Relaxed crystal structures

Sc5Mo2 (C2/m), relaxed in r2SCAN:
{"group": "C2/m", "cell": {"a": 10.351, "b": 3.798, "c": 7.616, "beta": 103.32}, "sites": [["Sc", "2a", 0, 0, 0], ["Sc", "4i", 0.1207, 0, 0.437], ["Sc", "4i", 0.2628, 0, 0.8425], ["Mo", "4i", 0.445, 0, 0.2487]]}

Sc5Mo2 (I4/mmm), relaxed in PBEsol:
{"group": "I4/mmm", "cell": {"a": 3.187, "c": 28.716}, "sites": [["Sc", "2a", 0, 0, 0], ["Sc", "4e", 0, 0, 0.1644], ["Sc", "4e", 0, 0, 0.4215], ["Mo", "4e", 0, 0, 0.274]]}
